Relaxed structures: P63/mmc V2AlC(0001) on Fm-3m BaO(100)

15 cells of V2AlC(0001) on 7 of BaO(100), with [1-210] along [01-3]; the film is strained by +1.4% and −2.5% in the plane and +0.4% along its normal. The learned potential PET-MAD placed the film on the substrate, for up to three pairs of terminations. DFT then relaxed up to 6 Å on each side of the interface, with the rest of the substrate held and the rest of the film rigid, and the same atoms of each slab alone.

The strained slab of P63/mmc V2AlC(0001) alone (30 Al, 30 C and 60 V atoms), relaxed in r2SCAN+rVV10:
120
Lattice="3.9007 7.8013 0 -11.702 3.9007 0 0 0 25.6" pbc="T T F"
V -5.985 2.482 7.291
V -3.125 2.742 7.292
V -0.264 3.002 7.292
V -10.406 4.563 7.292
V -7.546 4.823 7.292
V -4.685 5.083 7.292
V -1.825 5.343 7.292
V 1.036 5.603 7.292
V -9.106 7.163 7.292
V -6.245 7.423 7.292
V -3.385 7.683 7.292
V -0.524 7.944 7.292
V 2.336 8.203 7.292
V -7.806 9.764 7.292
V -4.945 10.024 7.292
C -4.497 1.788 8.347
C -1.637 2.048 8.347
C -8.918 3.869 8.346
C -6.058 4.129 8.346
C -3.197 4.389 8.346
C -0.337 4.649 8.346
C -10.478 6.209 8.347
C -7.618 6.469 8.347
C -4.758 6.729 8.347
C -1.897 6.989 8.346
C 0.963 7.249 8.346
C -9.178 8.809 8.346
C -6.318 9.069 8.346
C -3.457 9.33 8.346
C -7.878 11.41 8.347
V -3.016 1.096 9.506
V -0.156 1.356 9.506
V -7.437 3.176 9.506
V -4.576 3.436 9.505
V -1.716 3.696 9.505
V 1.145 3.957 9.506
V -8.997 5.517 9.506
V -6.137 5.777 9.506
V -3.276 6.037 9.506
V -0.416 6.297 9.505
V 2.445 6.557 9.506
V -7.697 8.117 9.505
V -4.836 8.377 9.505
V -1.976 8.637 9.506
V -6.397 10.718 9.505
Al -5.939 2.488 11.675
Al -3.079 2.748 11.675
Al -0.218 3.008 11.675
Al -10.36 4.569 11.675
Al -7.499 4.829 11.675
Al -4.639 5.089 11.675
Al -1.778 5.349 11.675
Al 1.082 5.609 11.675
Al -9.06 7.169 11.675
Al -6.199 7.429 11.675
Al -3.339 7.689 11.675
Al -0.478 7.949 11.675
Al 2.382 8.209 11.675
Al -7.759 9.769 11.675
Al -4.899 10.03 11.675
V -3.008 1.1 13.829
V -0.147 1.36 13.829
V -7.428 3.18 13.829
V -4.568 3.441 13.829
V -1.708 3.7 13.829
V 1.153 3.961 13.829
V -8.989 5.521 13.829
V -6.128 5.781 13.829
V -3.268 6.041 13.829
V -0.407 6.301 13.829
V 2.453 6.561 13.829
V -7.689 8.121 13.829
V -4.828 8.381 13.829
V -1.968 8.641 13.829
V -6.388 10.722 13.829
C -4.486 1.794 14.967
C -1.626 2.054 14.967
C -8.907 3.875 14.967
C -6.046 4.135 14.967
C -3.186 4.395 14.967
C -0.325 4.655 14.967
C -10.467 6.215 14.967
C -7.607 6.475 14.967
C -4.746 6.735 14.967
C -1.886 6.995 14.967
C 0.975 7.255 14.967
C -9.167 8.816 14.967
C -6.306 9.075 14.967
C -3.446 9.335 14.967
C -7.867 11.416 14.967
V -5.963 2.486 16.096
V -3.103 2.746 16.096
V -0.242 3.006 16.096
V -10.384 4.566 16.096
V -7.524 4.826 16.096
V -4.663 5.086 16.096
V -1.803 5.346 16.096
V 1.058 5.606 16.096
V -9.084 7.167 16.096
V -6.223 7.427 16.096
V -3.363 7.686 16.096
V -0.502 7.947 16.096
V 2.358 8.207 16.096
V -7.784 9.767 16.096
V -4.923 10.027 16.096
Al -3.025 1.099 18.303
Al -0.165 1.359 18.303
Al -7.446 3.179 18.303
Al -4.586 3.439 18.303
Al -1.725 3.7 18.303
Al 1.135 3.959 18.303
Al -9.006 5.52 18.303
Al -6.146 5.78 18.303
Al -3.285 6.04 18.303
Al -0.425 6.3 18.303
Al 2.436 6.56 18.303
Al -7.706 8.12 18.303
Al -4.846 8.38 18.303
Al -1.985 8.64 18.303
Al -6.406 10.721 18.303

The interface (30 Al, 49 Ba, 30 C, 49 O and 60 V atoms), relaxed in r2SCAN+rVV10:
218
Lattice="3.9007 7.8013 0 -11.702 3.9007 0 0 0 44.8" pbc="T T F"
Ba -7.802 3.9 6.93
Ba -3.901 3.9 6.93
Ba -0.001 3.9 6.93
Ba -7.802 7.8 6.93
Ba -3.901 7.8 6.93
Ba -0.001 7.8 6.93
Ba 3.9 7.8 6.93
O -1.955 1.942 7.068
O -9.757 5.843 7.068
O -5.856 5.843 7.068
O -1.955 5.843 7.068
O 1.945 5.843 7.068
O -5.856 9.743 7.068
O -1.955 9.743 7.068
O -0.007 0.004 9.601
O -7.809 3.905 9.601
O -3.908 3.905 9.601
O -0.007 3.905 9.601
O -7.809 7.806 9.601
O -3.908 7.806 9.601
O -0.007 7.805 9.601
Ba -5.848 1.954 9.659
Ba -1.947 1.954 9.659
Ba -9.749 5.855 9.659
Ba -5.848 5.855 9.659
Ba -1.947 5.855 9.659
Ba 1.953 5.855 9.659
Ba -5.848 9.755 9.659
Ba 0 0 12.44
O -5.851 1.95 12.44
O -1.95 1.95 12.44
Ba -7.801 3.901 12.44
Ba -3.901 3.901 12.44
Ba 0 3.901 12.44
O -9.752 5.851 12.44
O -5.851 5.851 12.44
O -1.95 5.851 12.44
O 1.95 5.851 12.44
Ba -7.801 7.801 12.44
Ba -3.901 7.801 12.44
Ba 0 7.801 12.44
O -5.851 9.752 12.44
O 0 0 15.198
Ba -5.851 1.95 15.198
Ba -1.95 1.95 15.198
O -7.801 3.901 15.198
O -3.901 3.901 15.198
O 0 3.901 15.198
Ba -9.752 5.851 15.198
Ba -5.851 5.851 15.198
Ba -1.95 5.851 15.198
Ba 1.95 5.851 15.198
O -7.801 7.801 15.198
O -3.901 7.801 15.198
O 0 7.801 15.198
Ba -5.851 9.752 15.198
Ba 0 0 17.956
O -5.851 1.95 17.956
O -1.95 1.95 17.956
Ba -7.801 3.901 17.956
Ba -3.901 3.901 17.956
Ba 0 3.901 17.956
O -9.752 5.851 17.956
O -5.851 5.851 17.956
O -1.95 5.851 17.956
O 1.95 5.851 17.956
Ba -7.801 7.801 17.956
Ba -3.901 7.801 17.956
Ba 0 7.801 17.956
O -5.851 9.752 17.956
Ba -5.85 9.749 20.624
Ba -1.952 1.953 20.698
Ba -5.845 5.839 20.734
Ba -1.945 5.847 20.698
Ba -9.755 5.854 20.731
Ba 1.954 5.857 20.724
Ba -1.948 9.742 20.728
O -7.867 3.844 20.814
O -3.886 3.884 20.764
O -0.009 3.912 20.763
O -7.73 7.847 20.804
O -3.978 7.84 20.814
O 0.003 7.799 20.768
O -7.719 11.663 20.815
O -1.896 1.915 23.247
O -1.989 5.88 23.244
O -5.862 5.782 23.273
O -9.713 5.932 23.268
O 2.036 5.862 23.251
O -1.997 9.732 23.26
Ba -0.089 0.098 23.539
Ba -7.697 3.939 23.545
Ba -3.872 3.862 23.493
Ba -0.018 3.941 23.489
Ba -7.9 7.74 23.528
Ba -3.813 7.7 23.538
Ba 0.004 7.798 23.492
O -5.745 9.781 24.763
Al -5.838 9.719 26.503
Al -1.109 2.717 27.05
Al -2.676 5.024 27.049
Al -9.974 6.89 27.04
Al -8.698 9.49 27.043
Al -3.977 2.431 27.091
Al -11.306 4.329 27.087
Al -8.355 4.565 27.086
Al -5.524 4.767 27.08
Al 0.186 5.328 27.067
Al -7.129 7.123 27.083
Al -4.211 7.341 27.101
Al -1.365 7.643 27.076
Al 1.465 7.923 27.089
Al -2.906 10.008 27.068
V -1.056 1.073 29.231
V -8.337 2.872 29.164
V -5.468 3.128 29.231
V -2.616 3.391 29.232
V 0.248 3.663 29.232
V -9.888 5.235 29.204
V -7.022 5.482 29.222
V -4.162 5.727 29.229
V -1.31 5.995 29.222
V 1.55 6.263 29.222
V -8.596 7.827 29.222
V -5.73 8.094 29.157
V -2.86 8.332 29.222
V -7.282 10.419 29.159
V -0.012 8.597 29.25
C 0.327 2.012 30.348
C -9.816 3.573 30.3
C -6.97 3.823 30.326
C 1.624 4.616 30.349
C -8.514 6.174 30.337
C -5.653 6.447 30.325
C -2.798 6.689 30.349
C 2.938 7.211 30.324
C -7.213 8.778 30.31
C -4.359 9.034 30.308
C -2.54 1.75 30.365
C -4.099 4.086 30.359
C -1.238 4.35 30.354
C 0.062 6.947 30.357
C -1.501 9.29 30.358
V -5.845 9.727 31.439
V -4.026 2.443 31.485
V -1.159 2.702 31.481
V -11.294 4.256 31.456
V -8.449 4.519 31.455
V -5.592 4.788 31.469
V -2.722 5.044 31.479
V 0.142 5.302 31.478
V -9.999 6.863 31.474
V -7.139 7.133 31.458
V -4.294 7.393 31.457
V -1.427 7.639 31.48
V 1.449 7.898 31.477
V -8.691 9.47 31.461
V -2.996 9.985 31.461
Al -1.101 1.051 33.623
Al -8.383 2.872 33.623
Al -5.522 3.132 33.623
Al -2.662 3.392 33.623
Al 0.199 3.652 33.623
Al -9.943 5.212 33.623
Al -7.082 5.472 33.623
Al -4.222 5.732 33.623
Al -1.361 5.992 33.623
Al 1.499 6.252 33.623
Al -8.643 7.812 33.623
Al -5.782 8.072 33.623
Al -2.922 8.333 33.623
Al -0.061 8.593 33.623
Al -7.342 10.413 33.623
V -4.028 2.442 35.781
V -1.168 2.702 35.781
V -11.31 4.262 35.781
V -8.449 4.522 35.781
V -5.589 4.782 35.781
V -2.728 5.042 35.781
V 0.132 5.302 35.781
V -10.009 6.862 35.781
V -7.149 7.123 35.781
V -4.288 7.383 35.781
V -1.428 7.643 35.781
V 1.432 7.903 35.781
V -8.709 9.463 35.781
V -5.849 9.723 35.781
V -2.988 9.983 35.781
C -2.552 1.749 36.926
C 0.308 2.009 36.926
C -9.833 3.57 36.926
C -6.973 3.83 36.926
C -4.112 4.09 36.926
C -1.252 4.35 36.926
C 1.609 4.61 36.926
C -8.533 6.17 36.926
C -5.673 6.43 36.926
C -2.812 6.69 36.926
C 0.048 6.95 36.926
C 2.909 7.21 36.926
C -7.233 8.771 36.926
C -4.372 9.031 36.926
C -1.512 9.291 36.926
V -1.075 1.055 37.998
V -8.356 2.875 37.998
V -5.496 3.135 37.998
V -2.635 3.395 37.998
V 0.225 3.655 37.998
V -9.917 5.216 37.998
V -7.056 5.476 37.998
V -4.196 5.736 37.998
V -1.335 5.996 37.998
V 1.525 6.256 37.998
V -8.617 7.816 37.998
V -5.756 8.076 37.998
V -2.896 8.336 37.998
V -0.035 8.596 37.998
V -7.316 10.417 37.998

The strained slab of P63/mmc V2AlC(0001) alone (30 Al, 30 C and 60 V atoms), relaxed in r2SCAN+rVV10:
120
Lattice="3.9007 7.8013 0 -11.702 3.9007 0 0 0 25.6" pbc="T T F"
Al -3.964 2.451 7.358
Al -1.103 2.711 7.358
Al -11.245 4.271 7.358
Al -8.385 4.531 7.358
Al -5.524 4.791 7.358
Al -2.664 5.051 7.358
Al 0.197 5.311 7.358
Al -9.945 6.871 7.358
Al -7.084 7.131 7.358
Al -4.224 7.392 7.358
Al -1.363 7.652 7.358
Al 1.497 7.912 7.358
Al -8.645 9.472 7.358
Al -5.784 9.732 7.358
Al -2.924 9.992 7.358
V -1.027 1.057 9.515
V -8.308 2.877 9.515
V -5.447 3.137 9.515
V -2.587 3.397 9.515
V 0.273 3.657 9.515
V -9.868 5.218 9.515
V -7.008 5.478 9.515
V -4.147 5.738 9.515
V -1.287 5.998 9.515
V 1.574 6.258 9.515
V -8.568 7.818 9.515
V -5.708 8.078 9.515
V -2.847 8.338 9.515
V 0.013 8.598 9.515
V -7.268 10.419 9.515
C -2.514 1.75 10.642
C 0.347 2.01 10.642
C -9.795 3.57 10.642
C -6.935 3.83 10.642
C -4.074 4.09 10.642
C -1.214 4.35 10.642
C 1.647 4.611 10.642
C -8.495 6.171 10.642
C -5.634 6.431 10.642
C -2.774 6.691 10.642
C 0.087 6.951 10.642
C 2.947 7.211 10.642
C -7.195 8.771 10.642
C -4.334 9.031 10.642
C -1.474 9.291 10.642
V -3.999 2.443 11.77
V -1.139 2.703 11.77
V -11.28 4.263 11.77
V -8.42 4.523 11.77
V -5.559 4.783 11.77
V -2.699 5.043 11.77
V 0.162 5.303 11.77
V -9.98 6.863 11.77
V -7.12 7.123 11.77
V -4.259 7.383 11.77
V -1.399 7.644 11.77
V 1.462 7.904 11.769
V -8.68 9.464 11.77
V -5.819 9.724 11.77
V -2.959 9.984 11.77
Al -1.077 1.05 13.925
Al -8.359 2.87 13.925
Al -5.498 3.131 13.925
Al -2.638 3.391 13.925
Al 0.223 3.651 13.925
Al -9.919 5.211 13.925
Al -7.059 5.471 13.925
Al -4.198 5.731 13.925
Al -1.338 5.991 13.925
Al 1.523 6.251 13.925
Al -8.619 7.811 13.925
Al -5.758 8.071 13.925
Al -2.898 8.332 13.925
Al -0.037 8.591 13.925
Al -7.319 10.412 13.925
V -4.005 2.441 16.083
V -1.144 2.701 16.083
V -11.286 4.261 16.083
V -8.425 4.521 16.083
V -5.565 4.781 16.083
V -2.704 5.041 16.083
V 0.156 5.301 16.083
V -9.986 6.861 16.083
V -7.125 7.122 16.083
V -4.265 7.381 16.083
V -1.404 7.642 16.083
V 1.456 7.902 16.083
V -8.685 9.462 16.083
V -5.825 9.722 16.083
V -2.964 9.982 16.083
C -2.528 1.748 17.228
C 0.332 2.008 17.228
C -9.81 3.568 17.228
C -6.949 3.829 17.228
C -4.089 4.089 17.228
C -1.228 4.349 17.228
C 1.632 4.609 17.228
C -8.509 6.169 17.228
C -5.649 6.429 17.228
C -2.788 6.689 17.228
C 0.072 6.949 17.228
C 2.933 7.209 17.228
C -7.209 8.769 17.228
C -4.349 9.03 17.228
C -1.488 9.29 17.228
V -1.051 1.054 18.3
V -8.333 2.874 18.3
V -5.472 3.134 18.3
V -2.612 3.394 18.3
V 0.249 3.654 18.3
V -9.893 5.215 18.3
V -7.032 5.475 18.3
V -4.172 5.735 18.3
V -1.311 5.995 18.3
V 1.549 6.255 18.3
V -8.593 7.815 18.3
V -5.732 8.075 18.3
V -2.872 8.335 18.3
V -0.011 8.595 18.3
V -7.292 10.415 18.3
